Relaxed surfaces of Dy4Sb3 (I-43d)

Miller indices refer to the conventional cell with roughly a = 9.2 Å. A slab's termination, or an adsorbate's site, needn't be the most stable one. Unless it was free, the lattice is the bulk crystal's, which may come from another functional.

A (211) slab (24 Dy and 18 Sb atoms), relaxed in r2SCAN with the first 18 atoms held:
42
Lattice="7.9308 0 0 0 12.9509 0 0 0 26.2978" pbc="T T F"
Dy 3.586 0 11.151
Dy 7.551 6.475 11.151
Dy 4.907 8.783 11.409
Dy 0.942 10.643 11.409
Dy 2.461 3.238 11.946
Dy 6.427 3.238 11.946
Sb 0.661 0.809 12.413
Sb 4.626 5.666 12.413
Dy 2.264 7.406 13.278
Sb 7.27 8.904 13.348
Sb 3.304 10.523 13.348
Dy 6.229 12.021 13.278
Sb 4.626 1.619 13.815
Sb 0.661 4.857 13.815
Dy 2.264 0 14.889
Dy 6.229 6.475 14.889
Dy 7.551 2.307 15.147
Dy 3.586 4.168 15.147
Dy 2.318 2.12 7.964
Dy 6.284 4.355 7.964
Dy 7.791 9.601 8.439
Dy 3.826 9.826 8.439
Sb 5.797 7.34 8.502
Sb 1.831 12.086 8.502
Dy 7.491 0.911 9.618
Sb 4.675 2.464 9.63
Sb 0.71 4.012 9.63
Dy 3.526 5.564 9.618
Sb 1.981 8.124 10.086
Sb 5.946 11.302 10.086
Dy 1.13 9.68 15.874
Dy 5.096 9.746 15.874
Sb 3.186 7.255 16.125
Sb 7.151 12.172 16.125
Dy 4.787 1.017 16.93
Dy 0.821 5.459 16.93
Sb 2.067 2.585 17.2
Sb 6.032 3.89 17.2
Sb 7.172 8.059 17.608
Sb 3.207 11.368 17.608
Dy 0.981 0.129 18.211
Dy 4.946 6.346 18.211

A (211) slab (24 Dy and 18 Sb atoms), relaxed in r2SCAN with the first 20 atoms held:
42
Lattice="7.9308 0 0 0 12.9509 0 0 0 26.2978" pbc="T T F"
Dy 2.318 2.12 6.714
Dy 6.284 4.355 6.714
Dy 7.791 9.601 7.189
Dy 3.826 9.826 7.189
Sb 5.797 7.34 7.252
Sb 1.831 12.086 7.252
Dy 7.491 0.911 8.368
Sb 4.675 2.464 8.38
Sb 0.71 4.012 8.38
Dy 3.526 5.564 8.368
Sb 1.981 8.124 8.836
Sb 5.946 11.302 8.836
Dy 3.586 0 9.901
Dy 7.551 6.475 9.901
Dy 4.907 8.783 10.159
Dy 0.942 10.643 10.159
Dy 2.461 3.238 10.696
Dy 6.427 3.238 10.696
Sb 0.661 0.809 11.163
Sb 4.626 5.666 11.163
Dy 2.231 7.435 12.031
Dy 6.196 11.991 12.031
Sb 7.307 8.951 12.174
Sb 3.341 10.475 12.174
Sb 4.639 1.622 12.584
Sb 0.673 4.854 12.584
Dy 6.228 6.497 13.583
Dy 2.262 12.929 13.583
Dy 7.596 2.256 13.891
Dy 3.631 4.22 13.891
Dy 1.158 9.679 14.698
Dy 5.123 9.747 14.698
Sb 3.2 7.264 14.876
Sb 7.165 12.163 14.876
Dy 4.795 1.018 15.671
Dy 0.83 5.458 15.671
Sb 2.11 2.617 15.939
Sb 6.075 3.858 15.939
Sb 7.177 8.031 16.378
Sb 3.212 11.395 16.378
Dy 0.992 0.176 16.941
Dy 4.957 6.299 16.941

A (211) slab (24 Dy and 18 Sb atoms), relaxed in r2SCAN with the first 22 atoms held:
42
Lattice="7.9308 0 0 0 12.9509 0 0 0 26.2978" pbc="T T F"
Dy 0.981 0.129 6.837
Dy 4.946 6.346 6.837
Sb 7.172 8.059 7.439
Sb 3.207 11.368 7.439
Sb 2.067 2.585 7.848
Sb 6.032 3.89 7.848
Dy 4.787 1.017 8.118
Dy 0.821 5.459 8.118
Sb 3.186 7.255 8.923
Sb 7.151 12.172 8.923
Dy 1.13 9.68 9.174
Dy 5.096 9.746 9.174
Dy 7.551 2.307 9.901
Dy 3.586 4.168 9.901
Dy 2.264 0 10.159
Dy 6.229 6.475 10.159
Sb 4.626 1.619 11.233
Sb 0.661 4.857 11.233
Sb 7.27 8.904 11.7
Sb 3.304 10.523 11.7
Dy 2.264 7.406 11.77
Dy 6.229 12.021 11.77
Sb 0.657 0.804 12.638
Sb 4.622 5.671 12.638
Dy 2.508 3.174 13.089
Dy 6.474 3.301 13.089
Dy 4.882 8.783 13.615
Dy 0.917 10.644 13.615
Dy 7.512 6.494 14.015
Dy 3.547 12.933 14.015
Sb 1.983 8.132 14.963
Sb 5.948 11.295 14.963
Dy 7.506 0.909 15.432
Sb 4.715 2.461 15.408
Sb 0.75 4.014 15.408
Dy 3.541 5.567 15.432
Sb 5.776 7.352 16.606
Dy 7.79 9.599 16.615
Dy 3.825 9.827 16.615
Sb 1.81 12.074 16.606
Dy 2.344 2.119 17.068
Dy 6.309 4.356 17.068

A (211) slab with H added as an adsorbate (24 Dy, 1 H and 18 Sb atoms), relaxed in r2SCAN with the first 20 atoms held:
43
Lattice="7.9308 0 0 0 12.9509 0 0 0 26.2978" pbc="T T F"
Dy 2.318 2.12 6.714
Dy 6.284 4.355 6.714
Dy 7.791 9.601 7.189
Dy 3.826 9.826 7.189
Sb 5.797 7.34 7.252
Sb 1.831 12.086 7.252
Dy 7.491 0.911 8.368
Sb 4.675 2.464 8.38
Sb 0.71 4.012 8.38
Dy 3.526 5.564 8.368
Sb 1.981 8.124 8.836
Sb 5.946 11.302 8.836
Dy 3.586 0 9.901
Dy 7.551 6.475 9.901
Dy 4.907 8.783 10.159
Dy 0.942 10.643 10.159
Dy 2.461 3.238 10.696
Dy 6.427 3.238 10.696
Sb 0.661 0.809 11.163
Sb 4.626 5.666 11.163
Dy 2.247 7.431 12.081
Dy 6.211 12.004 12.067
Sb 7.368 9.014 12.185
Sb 3.398 10.441 12.181
Sb 4.629 1.63 12.67
Sb 0.648 4.856 12.675
Dy 6.199 6.618 13.514
Dy 2.244 12.826 13.542
Dy 7.54 2.262 13.841
Dy 3.524 4.192 13.853
H 5.352 4.979 14.653
Dy 1.083 9.635 14.893
Dy 5.063 9.807 14.879
Sb 7.243 12.191 14.948
Sb 3.226 7.304 14.983
Dy 4.893 1.102 15.878
Dy 0.948 5.381 15.888
Sb 7.061 7.802 16.345
Sb 3.112 11.621 16.345
Dy 1.172 1.045 16.677
Dy 5.109 5.472 16.677
Sb 7.002 3.142 16.822
Sb 3.054 3.364 16.888

A (211) slab with H added as an adsorbate (24 Dy, 1 H and 18 Sb atoms), relaxed in r2SCAN with the first 22 atoms held:
43
Lattice="7.9308 0 0 0 12.9509 0 0 0 26.2978" pbc="T T F"
Dy 0.981 0.129 6.837
Dy 4.946 6.346 6.837
Sb 7.172 8.059 7.439
Sb 3.207 11.368 7.439
Sb 2.067 2.585 7.848
Sb 6.032 3.89 7.848
Dy 4.787 1.017 8.118
Dy 0.821 5.459 8.118
Sb 3.186 7.255 8.923
Sb 7.151 12.172 8.923
Dy 1.13 9.68 9.174
Dy 5.096 9.746 9.174
Dy 7.551 2.307 9.901
Dy 3.586 4.168 9.901
Dy 2.264 0 10.159
Dy 6.229 6.475 10.159
Sb 4.626 1.619 11.233
Sb 0.661 4.857 11.233
Sb 7.27 8.904 11.7
Sb 3.304 10.523 11.7
Dy 2.264 7.406 11.77
Dy 6.229 12.021 11.77
Sb 4.634 5.66 12.631
Sb 0.645 0.785 12.667
Dy 2.551 3.129 13.041
Dy 6.47 3.275 13.129
Dy 4.884 8.771 13.609
Dy 0.917 10.614 13.634
Dy 7.483 6.548 13.993
Dy 3.553 12.922 14.064
Sb 2.017 8.098 14.951
Sb 5.935 11.26 14.986
Sb 0.834 4.122 15.247
Dy 3.609 5.553 15.435
Dy 7.446 0.88 15.495
Sb 4.648 2.488 15.48
Dy 7.786 9.526 16.601
Dy 3.836 9.767 16.632
Sb 1.794 12.005 16.593
Sb 5.816 7.248 16.68
Dy 2.111 2.095 17.018
Dy 6.534 4.172 17.035
H 7.758 2.168 17.393

A (211) slab (24 Dy and 18 Sb atoms), relaxed in r2SCAN with the first 20 atoms held:
42
Lattice="7.9308 0 0 0 12.9509 0 0 0 26.2978" pbc="T T F"
Dy 2.318 2.12 6.714
Dy 6.284 4.355 6.714
Dy 7.791 9.601 7.189
Dy 3.826 9.826 7.189
Sb 5.797 7.34 7.252
Sb 1.831 12.086 7.252
Dy 7.491 0.911 8.368
Sb 4.675 2.464 8.38
Sb 0.71 4.012 8.38
Dy 3.526 5.564 8.368
Sb 1.981 8.124 8.836
Sb 5.946 11.302 8.836
Dy 3.586 0 9.901
Dy 7.551 6.475 9.901
Dy 4.907 8.783 10.159
Dy 0.942 10.643 10.159
Dy 2.461 3.238 10.696
Dy 6.427 3.238 10.696
Sb 0.661 0.809 11.163
Sb 4.626 5.666 11.163
Dy 2.251 7.442 12.068
Dy 6.216 11.989 12.067
Sb 7.362 8.987 12.182
Sb 3.397 10.443 12.18
Sb 4.624 1.609 12.653
Sb 0.662 4.873 12.655
Dy 6.192 6.613 13.547
Dy 2.229 12.817 13.546
Dy 7.532 2.293 13.842
Dy 3.57 4.186 13.852
Sb 3.262 7.252 14.946
Dy 1.078 9.628 14.89
Dy 5.045 9.805 14.887
Sb 7.231 12.188 14.942
Dy 4.872 1.09 15.865
Dy 0.912 5.387 15.866
Sb 7.059 7.82 16.357
Sb 3.091 11.607 16.356
Dy 1.139 1.024 16.684
Dy 5.101 5.465 16.686
Sb 6.966 3.133 16.816
Sb 3.006 3.351 16.84
